Relaxed structures from a DFT study of Os on Si's site in Si (Fd-3m)

They can include metastable forms, forms that only their symmetry keeps from distorting, and reference structures, such as a clean host or a free molecule. Many lattices were held, and may come from another functional. Learned potentials proposed many of the starting structures, and made any amorphous part.

A supercell with the defect (1 Os and 215 Si atoms), relaxed in r2SCAN:
216
Lattice="16.3327 0 0 0 0 16.3327 0 -16.3327 0" pbc="T T T"
Si 0.679 -15.653 0.681
Si 6.124 -15.652 0.68
Si 11.568 -15.653 0.681
Si 3.402 -12.931 0.68
Si 8.847 -12.93 0.681
Si 14.29 -12.93 0.681
Si 0.681 -10.209 0.68
Si 6.125 -10.208 0.681
Si 11.569 -10.208 0.681
Si 3.402 -7.486 0.681
Si 8.847 -7.486 0.681
Si 14.291 -7.485 0.679
Si 0.68 -4.765 0.681
Si 6.125 -4.764 0.681
Si 11.569 -4.763 0.679
Si 3.402 -2.042 0.681
Si 8.848 -2.041 0.679
Si 14.291 -2.041 0.68
Si 4.764 -14.291 2.041
Si 10.208 -14.291 2.042
Si 15.652 -14.291 2.041
Si 2.041 -11.569 2.041
Si 7.486 -11.569 2.041
Si 12.931 -11.569 2.042
Si 4.764 -8.847 2.041
Si 10.208 -8.847 2.041
Si 15.651 -8.846 2.041
Si 2.041 -6.125 2.042
Si 7.486 -6.125 2.041
Si 12.931 -6.125 2.04
Si 4.764 -3.402 2.042
Si 10.208 -3.402 2.04
Si 15.652 -3.403 2.041
Si 2.042 -0.68 2.041
Si 7.486 -0.682 2.041
Si 12.93 -0.68 2.041
Si 3.402 -15.652 3.403
Si 8.847 -15.652 3.403
Si 14.291 -15.653 3.403
Si 0.68 -12.93 3.403
Si 6.125 -12.93 3.403
Si 11.569 -12.931 3.404
Si 3.402 -10.208 3.403
Si 8.847 -10.208 3.403
Si 14.292 -10.209 3.404
Si 0.681 -7.486 3.404
Si 6.125 -7.486 3.403
Si 11.569 -7.486 3.403
Si 3.402 -4.763 3.404
Si 8.847 -4.764 3.403
Si 14.29 -4.764 3.402
Si 0.68 -2.042 3.403
Si 6.124 -2.041 3.403
Si 11.569 -2.043 3.402
Si 2.042 -14.291 4.763
Si 7.486 -14.291 4.764
Si 12.932 -14.292 4.765
Si 4.764 -11.569 4.764
Si 10.208 -11.569 4.764
Si 15.653 -11.57 4.764
Si 2.042 -8.847 4.764
Si 7.486 -8.847 4.764
Si 12.931 -8.847 4.763
Si 4.764 -6.124 4.764
Si 10.209 -6.124 4.764
Si 15.65 -6.123 4.765
Si 2.041 -3.401 4.765
Si 7.485 -3.402 4.763
Si 12.93 -3.403 4.763
Si 4.763 -0.68 4.764
Si 10.21 -0.683 4.765
Si 15.653 -0.68 4.764
Si 0.681 -15.652 6.123
Si 6.125 -15.652 6.125
Si 11.571 -15.652 6.127
Si 3.402 -12.931 6.126
Si 8.847 -12.931 6.126
Si 14.291 -12.932 6.127
Si 0.68 -10.208 6.125
Si 6.125 -10.208 6.125
Si 11.569 -10.209 6.126
Si 3.402 -7.486 6.126
Si 8.847 -7.486 6.125
Si 14.29 -7.486 6.125
Si 0.681 -4.762 6.127
Si 6.124 -4.763 6.126
Si 11.569 -4.764 6.126
Si 3.401 -2.041 6.127
Si 8.846 -2.043 6.125
Si 14.29 -2.043 6.122
Si 4.765 -14.291 7.486
Si 10.209 -14.292 7.487
Si 15.66 -14.293 7.488
Si 2.042 -11.568 7.486
Si 7.486 -11.569 7.486
Si 12.932 -11.57 7.487
Si 4.764 -8.847 7.486
Si 10.208 -8.847 7.486
Si 15.652 -8.847 7.486
Si 2.04 -6.124 7.487
Si 7.486 -6.125 7.486
Si 12.929 -6.126 7.486
Si 4.763 -3.401 7.486
Si 10.207 -3.403 7.486
Si 15.642 -3.4 7.489
Si 2.04 -0.672 7.488
Si 7.486 -0.68 7.486
Si 12.933 -0.692 7.489
Si 3.404 -15.652 8.846
Si 8.847 -15.653 8.848
Si 0.681 -12.929 8.846
Si 6.125 -12.93 8.847
Si 11.571 -12.933 8.846
Si 3.402 -10.208 8.847
Si 8.847 -10.209 8.847
Si 14.291 -10.208 8.848
Si 0.68 -7.486 8.848
Si 6.124 -7.486 8.847
Si 11.568 -7.486 8.848
Si 3.4 -4.762 8.846
Si 8.846 -4.765 8.848
Si 14.289 -4.766 8.847
Si 6.125 -2.041 8.848
Si 11.566 -2.044 8.847
Si 14.311 -15.673 8.867
Si 0.66 -2.022 8.867
Si 2.04 -14.293 10.2
Si 7.486 -14.291 10.208
Si 12.933 -14.294 10.219
Si 4.763 -11.57 10.207
Si 10.21 -11.57 10.21
Si 15.653 -11.569 10.207
Si 2.042 -8.847 10.208
Si 7.486 -8.846 10.209
Si 12.93 -8.847 10.208
Si 4.763 -6.123 10.21
Si 10.21 -6.123 10.208
Si 15.652 -6.124 10.208
Si 2.039 -3.4 10.219
Si 7.486 -3.403 10.208
Si 12.935 -3.398 10.2
Si 4.764 -0.68 10.207
Si 10.209 -0.68 10.208
Os 15.656 -0.676 10.203
Si 0.66 -15.673 11.549
Si 14.317 -2.016 11.543
Si 6.125 -15.653 11.569
Si 11.566 -15.652 11.571
Si 3.401 -12.932 11.569
Si 8.846 -12.93 11.57
Si 14.29 -12.927 11.57
Si 0.68 -10.208 11.569
Si 6.124 -10.209 11.568
Si 11.569 -10.208 11.57
Si 3.402 -7.486 11.57
Si 8.848 -7.485 11.569
Si 14.291 -7.486 11.569
Si 0.68 -4.766 11.571
Si 6.125 -4.764 11.57
Si 11.572 -4.761 11.569
Si 3.406 -2.043 11.57
Si 8.847 -2.041 11.569
Si 4.762 -14.292 12.928
Si 10.207 -14.291 12.931
Si 15.642 -14.294 12.927
Si 2.041 -11.57 12.928
Si 7.485 -11.568 12.93
Si 12.93 -11.568 12.93
Si 4.764 -8.847 12.93
Si 10.208 -8.846 12.929
Si 15.652 -8.846 12.93
Si 2.042 -6.126 12.931
Si 7.487 -6.125 12.929
Si 12.932 -6.123 12.928
Si 4.765 -3.403 12.93
Si 10.21 -3.401 12.928
Si 15.66 -3.398 12.925
Si 2.039 -0.691 12.927
Si 7.486 -0.68 12.93
Si 12.935 -0.673 12.926
Si 3.4 -15.651 14.289
Si 8.847 -15.653 14.292
Si 14.289 -15.652 14.294
Si 0.681 -12.933 14.289
Si 6.124 -12.931 14.291
Si 11.569 -12.931 14.291
Si 3.402 -10.209 14.291
Si 8.847 -10.208 14.291
Si 14.29 -10.208 14.291
Si 0.68 -7.486 14.292
Si 6.125 -7.486 14.291
Si 11.569 -7.485 14.291
Si 3.402 -4.764 14.291
Si 8.848 -4.763 14.291
Si 14.291 -4.76 14.288
Si 0.68 -2.044 14.294
Si 6.125 -2.042 14.291
Si 11.572 -2.042 14.288
Si 15.652 -6.122 15.65
Si 10.21 -0.68 15.65
Si 2.04 -14.292 15.651
Si 7.486 -14.291 15.652
Si 12.929 -14.291 15.653
Si 4.763 -11.569 15.652
Si 10.209 -11.569 15.651
Si 15.65 -11.57 15.651
Si 2.041 -8.847 15.652
Si 7.486 -8.847 15.652
Si 12.931 -8.846 15.652
Si 4.764 -6.124 15.651
Si 10.209 -6.124 15.651
Si 2.042 -3.403 15.653
Si 7.487 -3.402 15.652
Si 12.932 -3.401 15.65
Si 4.763 -0.682 15.65
Si 15.652 -0.68 15.651
